Relaxed crystal structures

Ni(NO3)2 (R-3), relaxed in r2SCAN+U+rVV10:
{"group": "R-3", "cell": {"a": 4.641, "c": 15.005}, "sites": [["Ni", "3a", 0, 0, 0], ["N", "6c", 0, 0, 0.2568], ["O", "18f", 0.3937, 0.0672, 0.0772]]}

Ni(N2)(NO3)2 (Pc), relaxed in r2SCAN+U+rVV10:
{"group": "Pc", "cell": {"a": 11.345, "b": 7.52, "c": 6.854, "beta": 96.75}, "sites": [["Ni", "2a", 0, 0.2405, 0.5], ["Ni", "2a", 0.3352, 0.7398, 0.5683], ["N", "2a", 0.2164, 0.0732, 0.3785], ["N", "2a", 0.1191, 0.5735, 0.3546], ["N", "2a", 0.876, 0.0664, 0.1472], ["N", "2a", 0.4561, 0.5744, 0.2566], ["N", "2a", 0.8486, 0.4061, 0.5566], ["N", "2a", 0.4899, 0.8857, 0.7038], ["N", "2a", 0.7686, 0.4881, 0.549], ["N", "2a", 0.5765, -0.0616, 0.7626], ["O", "2a", 0.1324, 0.0536, 0.4781], ["O", "2a", 0.2007, 0.5571, 0.4913], ["O", "2a", 0.3001, 0.9638, 0.3905], ["O", "2a", 0.0369, 0.4617, 0.3305], ["O", "2a", 0.2168, 0.2031, 0.2651], ["O", "2a", 0.1198, 0.7024, 0.2399], ["O", "2a", 0.7976, 0.0571, 0.0115], ["O", "2a", 0.5322, 0.5668, 0.1466], ["O", "2a", 0.9514, 0.9428, 0.1892], ["O", "2a", 0.3806, 0.4511, 0.2696], ["O", "2a", 0.8861, 0.2033, 0.2563], ["O", "2a", 0.4486, 0.7087, 0.3663]]}

Ni(HNO3)(NO3)2 (Pc), relaxed in r2SCAN+U+rVV10:
{"group": "Pc", "cell": {"a": 11.981, "b": 7.173, "c": 7.334, "beta": 97.51}, "sites": [["Ni", "2a", 0, 0.2411, 0.5], ["Ni", "2a", 0.32, 0.7451, 0.5653], ["N", "2a", 0.1165, 0.5735, 0.3495], ["N", "2a", 0.2037, 0.0739, 0.3646], ["N", "2a", 0.8918, 0.097, 0.1363], ["N", "2a", 0.4294, 0.5887, 0.2497], ["N", "2a", 0.7894, 0.3767, 0.6275], ["N", "2a", 0.5323, 0.896, 0.7727], ["H", "2a", 0.7919, 0.6247, 0.7147], ["H", "2a", 0.5261, 0.142, 0.863], ["O", "2a", 0.1956, 0.5579, 0.4778], ["O", "2a", 0.1269, 0.0605, 0.4638], ["O", "2a", 0.0361, 0.4615, 0.3379], ["O", "2a", 0.2833, 0.9603, 0.3837], ["O", "2a", 0.118, 0.6993, 0.2323], ["O", "2a", 0.201, 0.1989, 0.2458], ["O", "2a", 0.838, 0.1273, -0.0118], ["O", "2a", 0.4836, 0.6183, 0.1251], ["O", "2a", 0.9597, 0.9637, 0.1704], ["O", "2a", 0.3636, 0.4532, 0.2577], ["O", "2a", 0.8809, 0.2053, 0.2735], ["O", "2a", 0.4379, 0.7012, 0.3887], ["O", "2a", 0.8788, 0.4222, 0.5694], ["O", "2a", 0.4405, 0.9361, 0.6807], ["O", "2a", 0.7382, 0.5148, 0.7069], ["O", "2a", 0.5825, 0.0343, 0.8735], ["O", "2a", 0.7453, 0.2277, 0.6177], ["O", "2a", 0.5791, 0.7488, 0.777]]}

Ni3(HNO3)2(NO3)6 (P21/c), relaxed in r2SCAN+U+rVV10:
{"group": "P2_1/c", "cell": {"a": 15.631, "b": 7.187, "c": 7.36, "beta": 100.69}, "sites": [["Ni", "2a", 0, 0, 0], ["Ni", "4e", 0.7553, 0.4946, 0.9097], ["N", "4e", 0.8442, 0.8249, 0.1195], ["N", "4e", 0.9112, 0.3209, 0.1466], ["N", "4e", 0.6709, 0.3388, 0.2143], ["N", "4e", 0.5908, 0.6432, 0.6877], ["H", "4e", 0.5962, 0.8868, 0.594], ["O", "4e", 0.9023, 0.8155, 0.0243], ["O", "4e", 0.8521, 0.3071, 0.0076], ["O", "4e", 0.7839, 0.7084, 0.0958], ["O", "4e", 0.9733, 0.2086, 0.1702], ["O", "4e", 0.8463, 0.9488, 0.2392], ["O", "4e", 0.9083, 0.4454, 0.2632], ["O", "4e", 0.6288, 0.3677, 0.3335], ["O", "4e", 0.7217, 0.2032, 0.2127], ["O", "4e", 0.6645, 0.4515, 0.0757], ["O", "4e", 0.6625, 0.6847, 0.7844], ["O", "4e", 0.5523, 0.7806, 0.5793], ["O", "4e", 0.554, 0.4979, 0.6845]]}

Ni(OH)2 (P-3m1), relaxed in r2SCAN+U+rVV10:
{"group": "P-3m1", "cell": {"a": 3.124, "c": 4.474}, "sites": [["Ni", "1a", 0, 0, 0], ["O", "2d", "1/3", "2/3", 0.2267], ["H", "2d", "1/3", "2/3", 0.4421]]}

Ni(HNO3)(NO3)2 (P1), relaxed in r2SCAN+U+rVV10:
{"group": "P1", "cell": {"a": 4.638, "b": 4.655, "c": 7.948, "alpha": 96.33, "beta": 97.73, "gamma": 119.73}, "sites": [["Ni", "1a", 0, 0, 0], ["N", "1a", 0.732, 0.3936, 0.1501], ["N", "1a", 0.2689, 0.6058, 0.8528], ["N", "1a", 0.4621, 0.0697, 0.5073], ["H", "1a", 1.2162, 0.2932, 0.4917], ["O", "1a", 0.4588, 0.1286, 0.1484], ["O", "1a", 0.9984, 0.3847, 0.1537], ["O", "1a", 0.7403, 0.6661, 0.1515], ["O", "1a", 0.5406, 0.8691, 0.8513], ["O", "1a", 0.0031, 0.6131, 0.8525], ["O", "1a", 0.2612, 0.3324, 0.8503], ["O", "1a", 0.7382, 0.1026, 0.5142], ["O", "1a", 0.455, 0.3604, 0.4988], ["O", "1a", 0.1972, 0.817, 0.5071]]}

Ni(HNO3)(NO3)2 (Cc), relaxed in r2SCAN+U+rVV10:
{"group": "Cc", "cell": {"a": 24.776, "b": 7.14, "c": 7.388, "beta": 99.2}, "sites": [["Ni", "4a", 0, 0.2435, 0.5], ["Ni", "4a", 0.1551, 0.7446, 0.5838], ["N", "4a", 0.0565, 0.5743, 0.3545], ["N", "4a", 0.0986, 0.0739, 0.3769], ["N", "4a", 0.9473, 0.0934, 0.1326], ["N", "4a", 0.2077, 0.5904, 0.2735], ["N", "4a", 0.8971, 0.3868, 0.6113], ["N", "4a", 0.2582, 0.8895, 0.8065], ["H", "4a", 0.9012, 0.6325, 0.7092], ["H", "4a", 0.2539, 0.1383, 0.8934], ["O", "4a", 0.0941, 0.5603, 0.4881], ["O", "4a", 0.0609, 0.0593, 0.47], ["O", "4a", 0.0174, 0.4618, 0.3383], ["O", "4a", 0.1379, 0.9624, 0.4031], ["O", "4a", 0.0578, 0.6986, 0.2366], ["O", "4a", 0.0971, 0.1978, 0.2571], ["O", "4a", 0.9216, 0.1259, 0.983], ["O", "4a", 0.2341, 0.6205, 0.1528], ["O", "4a", 0.9794, 0.9571, 0.17], ["O", "4a", 0.1752, 0.4553, 0.2764], ["O", "4a", 0.9426, 0.2026, 0.2688], ["O", "4a", 0.2121, 0.7013, 0.4133], ["O", "4a", 0.9412, 0.429, 0.5615], ["O", "4a", 0.2143, 0.9299, 0.7059], ["O", "4a", 0.8741, 0.5234, 0.6961], ["O", "4a", 0.2815, 0.0308, 0.9088], ["O", "4a", 0.8736, 0.2407, 0.5892], ["O", "4a", 0.281, 0.7422, 0.8185]]}
